Relaxed structures: Fm-3m LaSe(100) on I41/amd Sn(100)

2 cells of LaSe(100) on 2 of Sn(100), with [010] along [010]; the film is strained by +4.7% and −4.1% in the plane and +0.3% along its normal. The learned potential PET-MAD placed the film on the substrate, for up to three pairs of terminations. DFT then relaxed up to 6 Å on each side of the interface, with the rest of the substrate held and the rest of the film rigid, and the same atoms of each slab alone.

The interface (8 La, 8 Se and 16 Sn atoms), relaxed in r2SCAN+rVV10:
32
Lattice="0 5.8365 0 -6.3705 0 0 0 0 34.56" pbc="T T F"
Sn -3.623 2.922 6.843
Sn -0.438 2.922 6.843
Sn -3.624 0.004 6.882
Sn -0.439 0.004 6.882
Sn -4.948 2.917 9.582
Sn -1.763 2.917 9.582
Sn -5.422 5.835 9.601
Sn -2.237 5.835 9.601
Sn -3.224 0.002 12.538
Sn -3.958 2.917 12.526
Sn -0.769 2.92 12.524
Sn -0.041 5.834 12.536
Sn -4.897 2.841 15.347
Sn -1.708 2.994 15.345
Sn -2.275 0.076 15.355
Sn -5.461 5.758 15.354
La -0.401 1.457 17.991
La -3.587 4.375 17.991
Se -3.587 1.457 18.655
Se -0.402 4.375 18.655
Se -0.397 1.456 21.426
Se -3.582 4.374 21.426
La -3.582 1.456 21.586
La -0.397 4.375 21.586
Se -3.587 1.457 24.565
La -0.398 1.457 24.621
La -3.583 4.375 24.621
Se -0.402 4.375 24.565
La -3.594 1.462 27.464
La -0.408 4.38 27.464
Se -0.406 1.462 27.782
Se -3.591 4.381 27.782

The strained slab of Fm-3m LaSe(100) alone (8 La and 8 Se atoms), relaxed in r2SCAN+rVV10:
16
Lattice="0 5.8365 0 -6.3705 0 0 0 0 23.04" pbc="T T F"
Se -3.57 1.454 6.792
Se -0.385 4.372 6.792
La -0.385 1.454 7.125
La -3.57 4.372 7.125
La -3.567 1.452 9.933
La -0.382 4.371 9.933
Se -0.382 1.452 10.055
Se -3.566 4.371 10.055
Se -3.566 1.452 13.005
Se -0.38 4.37 13.005
La -0.376 1.451 13.061
La -3.562 4.37 13.061
La -3.572 1.457 15.904
La -0.387 4.375 15.904
Se -0.384 1.457 16.222
Se -3.569 4.375 16.222
